Relaxed structures: R-3m Ba3V2O8(0001) on P-3m1 SrMg2As2(0001)

4 cells of Ba3V2O8(0001) on 7 of SrMg2As2(0001), with [11-20] along [5-4-10]; the film is strained by +1.3% and +1.3% in the plane and −0.6% along its normal. The learned potential PET-MAD placed the film on the substrate, for up to three pairs of terminations. DFT then relaxed up to 6 Å on each side of the interface, with the rest of the substrate held and the rest of the film rigid, and the same atoms of each slab alone.

The interface (42 As, 36 Ba, 42 Mg, 96 O, 21 Sr and 24 V atoms), relaxed in r2SCAN+rVV10:
261
Lattice="-2.201 11.4367 0 -8.804 -7.6245 0 0 0 56" pbc="T T F"
Mg -8.808 -2.538 7.269
Mg -4.406 -2.538 7.269
Mg -6.607 1.274 7.269
Mg -2.205 1.274 7.269
Mg -8.808 5.087 7.269
Mg -4.406 5.087 7.269
Mg -2.205 8.899 7.269
As -8.807 -5.081 7.855
As -6.606 -1.269 7.855
As -2.204 -1.269 7.855
As -8.807 2.544 7.855
As -4.405 2.544 7.855
As -6.606 6.356 7.855
As -2.204 6.356 7.855
Sr -8.803 -7.62 9.866
Sr -6.602 -3.808 9.866
Sr -8.803 0.004 9.866
Sr -4.401 0.004 9.866
Sr -6.602 3.816 9.866
Sr -2.2 3.816 9.866
Sr -4.401 7.629 9.866
As -8.804 -2.542 11.785
As -4.402 -2.541 11.785
As -6.603 1.271 11.785
As -2.201 1.271 11.785
As -8.804 5.083 11.785
As -4.402 5.083 11.785
As -2.201 8.895 11.785
Mg -8.804 -5.083 12.591
Mg -6.603 -1.271 12.591
Mg -2.201 -1.271 12.591
Mg -8.804 2.542 12.591
Mg -4.402 2.541 12.591
Mg -6.603 6.354 12.591
Mg -2.201 6.354 12.591
Mg -8.804 -2.542 14.49
Mg -4.402 -2.541 14.49
Mg -6.603 1.271 14.49
Mg -2.201 1.271 14.49
Mg -8.804 5.083 14.49
Mg -4.402 5.083 14.49
Mg -2.201 8.895 14.49
As -8.804 -5.083 15.296
As -6.603 -1.271 15.296
As -2.201 -1.271 15.296
As -8.804 2.542 15.296
As -4.402 2.541 15.296
As -6.603 6.354 15.296
As -2.201 6.354 15.296
Sr -6.603 -3.812 17.235
Sr -8.804 0 17.235
Sr -4.402 0 17.235
Sr 0 0 17.235
Sr -6.603 3.812 17.235
Sr -2.201 3.812 17.235
Sr -4.402 7.625 17.235
As -8.804 -2.542 19.173
As -4.402 -2.541 19.173
As -6.603 1.271 19.173
As -2.201 1.271 19.173
As -8.804 5.083 19.173
As -4.402 5.083 19.173
As -2.201 8.895 19.173
Mg -8.804 -5.083 19.98
Mg -6.603 -1.271 19.98
Mg -2.201 -1.271 19.98
Mg -8.804 2.542 19.98
Mg -4.402 2.541 19.98
Mg -6.603 6.354 19.98
Mg -2.201 6.354 19.98
Mg -8.804 -2.542 21.878
Mg -4.402 -2.541 21.878
Mg -6.603 1.271 21.878
Mg -2.201 1.271 21.878
Mg -8.804 5.083 21.878
Mg -4.402 5.083 21.878
Mg -2.201 8.895 21.878
As -8.798 -5.083 22.712
As -6.606 -1.254 22.731
As -2.2 -1.285 22.686
As -8.814 2.543 22.684
As -4.407 2.54 22.667
As -6.579 6.34 22.684
As -2.224 6.375 22.663
Sr -6.489 -3.824 24.492
Sr -2.268 3.901 24.484
Sr -4.275 0.026 24.609
Sr -9.014 0.059 24.649
Sr -6.605 3.797 24.659
Sr -2.237 11.348 24.688
Sr -4.393 7.574 24.784
As -6.679 1.326 26.483
As -2.09 1.558 26.544
As -4.466 -2.565 26.595
As -8.834 -2.493 26.591
Mg -8.525 -4.992 26.706
Mg -6.667 -1.149 26.73
As -8.758 4.87 26.735
As -2.483 8.985 26.68
As -4.468 4.909 26.809
Mg -4.419 2.204 27.417
Mg -6.658 6.327 27.448
Mg -9.024 2.16 27.496
Mg -2.185 4.035 27.778
Mg -2.467 -1.965 28.291
Ba -2.137 7.021 29.24
Ba -6.645 3.522 29.386
Ba -6.077 -2.703 29.464
Ba -0.77 1.026 29.454
O -8.807 1.569 29.526
O -4.295 2.035 29.474
O -6.9 6.282 29.56
O -3.187 -0.598 29.701
O -1.774 4.015 29.731
O -4.704 8.008 29.778
O -5.938 -0.125 30.001
O -7.932 -4.425 30.205
O -8.522 -1.741 30.25
O -2.604 9.946 30.195
V -4.41 0.501 30.296
O -9.342 4.11 30.326
O -4.452 5.259 30.285
V -5.435 6.595 30.466
V -9.122 -3.277 30.631
V -9.773 2.5 30.627
O -2.267 7.048 31.928
O -5.628 -2.533 31.97
Ba -7.713 0.061 32.046
O -4.25 0.727 31.987
O -1.218 1.248 31.958
O -6.575 3.218 31.951
Ba -3.368 3.583 32.012
Ba -6.456 -5.592 32.105
Ba -2.262 -1.88 32.08
O -5.806 6.809 32.115
O -9.429 -3.377 32.284
O -9.515 2.105 32.256
V -1.142 1.289 33.642
V -6.638 3.189 33.644
V -2.237 7 33.615
V -5.541 -2.524 33.653
O -8.358 -5.973 34.202
O -6.01 -4.08 34.206
O -3.956 -2.161 34.202
O -6.648 -1.34 34.205
O -9.459 -0.255 34.202
O -1.608 -0.268 34.206
O -7.111 1.638 34.206
O -2.246 2.472 34.205
O -5.057 3.557 34.202
O -7.748 4.378 34.205
O -2.709 5.451 34.206
O -3.346 8.191 34.205
Ba -8.841 -3.16 34.783
Ba -4.439 0.652 34.783
Ba -9.942 2.558 34.783
Ba -5.54 6.37 34.783
Ba -6.64 -5.704 36.39
Ba -2.238 -1.892 36.39
Ba -7.74 0.014 36.39
Ba -3.338 3.826 36.39
O -4.428 -3.711 36.968
O -7.119 -2.894 36.967
O -5.066 -0.973 36.97
O -0.026 0.101 36.968
O -2.717 0.918 36.967
O -5.529 2.007 36.968
O -8.22 2.824 36.967
O -0.664 2.84 36.97
O -6.166 4.746 36.97
O -1.127 5.819 36.968
O -3.818 6.637 36.967
O -1.764 8.558 36.97
V -5.538 -2.527 37.541
V -1.136 1.285 37.541
V -6.639 3.192 37.541
V -2.237 7.004 37.541
O -6.644 -5.704 38.981
O -2.241 -1.892 38.981
O -7.744 0.014 38.981
O -3.342 3.826 38.981
Ba -8.838 -3.159 39.111
Ba -4.436 0.653 39.111
Ba -9.938 2.559 39.111
Ba -5.536 6.371 39.111
O -5.539 -2.529 39.242
O -1.137 1.283 39.242
O -6.64 3.189 39.242
O -2.238 7.001 39.242
V -6.64 -5.703 40.682
V -2.238 -1.891 40.682
V -7.74 0.015 40.682
V -3.338 3.827 40.682
O -7.748 -4.517 41.256
O -8.211 -1.539 41.256
O -3.346 -0.705 41.256
O -6.157 0.38 41.253
O -8.849 1.202 41.256
O -3.809 2.274 41.256
O -9.312 4.18 41.256
O -1.755 4.193 41.253
O -4.447 5.014 41.256
O -7.258 6.099 41.253
O -4.91 7.992 41.256
O -2.856 9.911 41.253
Ba -5.54 -2.525 41.834
Ba -1.138 1.287 41.834
Ba -6.64 3.193 41.834
Ba -2.238 7.005 41.834
Ba -8.841 -3.163 43.441
Ba -4.439 0.649 43.441
Ba -9.941 2.556 43.441
Ba -5.539 6.368 43.441
O -8.22 -6.071 44.018
O -6.166 -4.149 44.021
O -3.818 -2.259 44.018
O -6.629 -1.17 44.019
O -9.32 -0.352 44.018
O -1.764 -0.337 44.021
O -7.267 1.569 44.021
O -2.227 2.642 44.019
O -4.918 3.46 44.018
O -7.73 4.548 44.019
O -2.865 5.381 44.021
O -3.328 8.361 44.019
V -6.639 -5.704 44.573
V -2.237 -1.891 44.573
V -7.739 0.015 44.573
V -3.337 3.827 44.573
O -8.869 -3.215 45.988
O -4.467 0.597 45.988
O -9.97 2.503 45.988
O -5.568 6.315 45.988
Ba -5.519 -2.497 46.212
Ba -1.117 1.315 46.212
Ba -6.62 3.221 46.212
Ba -2.218 7.033 46.212
O -6.652 -5.724 46.278
O -2.25 -1.912 46.278
O -7.752 -0.006 46.278
O -3.35 3.807 46.278
V -8.84 -3.167 47.693
V -4.438 0.645 47.693
V -9.94 2.551 47.693
V -5.538 6.363 47.693
O -7.31 -2.648 48.246
O -2.908 1.165 48.246
O -8.41 3.071 48.246
O -4.008 6.883 48.246
O -9.15 -4.733 48.301
O -4.748 -0.921 48.301
O -10.25 0.985 48.301
O -5.639 1.717 48.262
O -5.848 4.798 48.301
O -1.237 5.529 48.262
O -6.739 7.436 48.262
O -2.337 11.248 48.262
Ba -6.637 -5.696 48.738
Ba -2.235 -1.884 48.738
Ba -7.737 0.022 48.738
Ba -3.335 3.835 48.738

The strained slab of R-3m Ba3V2O8(0001) alone (36 Ba, 96 O and 24 V atoms), relaxed in r2SCAN+rVV10:
156
Lattice="-2.201 11.4367 0 -8.804 -7.6245 0 0 0 33.6" pbc="T T F"
Ba -5.566 -2.52 7.179
Ba -1.152 1.297 7.179
Ba -6.67 3.204 7.178
Ba -2.261 7.022 7.178
O -7.667 -4.225 7.623
O -8.543 -1.581 7.621
O -3.257 -0.398 7.613
O -5.988 0.145 7.624
O -8.768 1.491 7.621
O -4.155 2.24 7.633
O -1.588 3.959 7.628
O -9.631 4.138 7.628
O -4.36 5.317 7.613
O -7.088 5.876 7.618
O -5.241 7.959 7.637
O -2.687 9.69 7.623
V -8.867 -3.155 8.208
V -4.464 0.659 8.206
V -9.964 2.564 8.209
V -5.562 6.378 8.207
O -5.567 -2.523 9.631
O -1.163 1.287 9.631
O -6.669 3.198 9.631
O -2.264 7.008 9.631
Ba -6.659 -5.69 9.71
Ba -2.264 -1.864 9.709
Ba -7.766 0.023 9.709
Ba -3.369 3.848 9.708
O -8.863 -3.153 9.913
O -4.458 0.64 9.911
O -9.964 2.556 9.914
O -5.563 6.354 9.912
V -5.564 -2.517 11.338
V -1.162 1.296 11.338
V -6.665 3.201 11.338
V -2.263 7.014 11.338
O -8.384 -5.963 11.891
O -6.036 -4.07 11.894
O -3.982 -2.151 11.891
O -6.673 -1.33 11.894
O -1.634 -0.258 11.894
O -9.484 -0.245 11.891
O -7.136 1.648 11.894
O -2.271 2.482 11.894
O -5.082 3.567 11.891
O -7.773 4.388 11.894
O -2.734 5.46 11.894
O -3.371 8.2 11.894
Ba -8.866 -3.151 12.472
Ba -4.464 0.662 12.472
Ba -9.967 2.568 12.472
Ba -5.565 6.38 12.472
Ba -6.665 -5.694 14.079
Ba -2.263 -1.882 14.079
Ba -7.766 0.024 14.079
Ba -3.364 3.836 14.079
O -4.453 -3.702 14.657
O -7.145 -2.884 14.656
O -5.091 -0.963 14.659
O -0.051 0.111 14.657
O -2.743 0.928 14.656
O -5.554 2.017 14.657
O -8.245 2.834 14.656
O -0.689 2.849 14.659
O -6.192 4.756 14.659
O -1.152 5.829 14.657
O -3.843 6.646 14.656
O -1.79 8.568 14.659
V -5.563 -2.517 15.23
V -1.161 1.295 15.23
V -6.664 3.201 15.23
V -2.262 7.013 15.23
O -6.669 -5.694 16.67
O -2.267 -1.882 16.67
O -7.769 0.024 16.67
O -3.367 3.836 16.67
Ba -8.863 -3.149 16.8
Ba -4.461 0.663 16.8
Ba -9.964 2.569 16.8
Ba -5.562 6.381 16.8
O -5.565 -2.519 16.931
O -1.163 1.293 16.931
O -6.665 3.199 16.931
O -2.263 7.011 16.931
V -6.665 -5.694 18.371
V -2.263 -1.881 18.371
V -7.766 0.025 18.371
V -3.364 3.837 18.371
O -7.773 -4.507 18.945
O -8.237 -1.529 18.945
O -3.371 -0.695 18.945
O -6.183 0.39 18.942
O -8.874 1.211 18.945
O -3.835 2.284 18.945
O -9.337 4.19 18.945
O -1.781 4.202 18.942
O -4.472 5.024 18.945
O -7.283 6.109 18.942
O -4.935 8.002 18.945
O -2.881 9.921 18.942
Ba -5.565 -2.515 19.523
Ba -1.163 1.297 19.523
Ba -6.665 3.203 19.523
Ba -2.263 7.015 19.523
Ba -8.866 -3.153 21.13
Ba -4.464 0.659 21.13
Ba -9.967 2.565 21.13
Ba -5.565 6.377 21.13
O -8.245 -6.061 21.707
O -6.192 -4.14 21.71
O -3.843 -2.249 21.707
O -6.654 -1.16 21.707
O -9.346 -0.343 21.707
O -1.79 -0.327 21.71
O -7.292 1.579 21.71
O -2.252 2.652 21.707
O -4.944 3.47 21.707
O -7.755 4.558 21.707
O -2.89 5.391 21.71
O -3.353 8.37 21.707
V -6.664 -5.694 22.262
V -2.262 -1.881 22.262
V -7.765 0.025 22.262
V -3.363 3.837 22.262
O -8.895 -3.205 23.677
O -4.493 0.607 23.677
O -9.995 2.513 23.677
O -5.593 6.325 23.677
Ba -5.545 -2.488 23.901
Ba -1.143 1.325 23.901
Ba -6.645 3.231 23.901
Ba -2.243 7.043 23.901
O -6.677 -5.714 23.967
O -2.275 -1.902 23.967
O -7.777 0.004 23.967
O -3.375 3.816 23.967
V -8.865 -3.157 25.382
V -4.463 0.655 25.382
V -9.965 2.561 25.382
V -5.563 6.373 25.382
O -7.335 -2.638 25.935
O -2.933 1.174 25.935
O -8.436 3.08 25.935
O -4.034 6.893 25.935
O -9.175 -4.723 25.99
O -4.773 -0.911 25.99
O -10.276 0.995 25.99
O -5.664 1.727 25.951
O -5.874 4.807 25.99
O -1.262 5.539 25.951
O -6.764 7.445 25.951
O -2.363 11.258 25.951
Ba -6.662 -5.686 26.427
Ba -2.26 -1.874 26.427
Ba -7.763 0.032 26.427
Ba -3.361 3.844 26.427
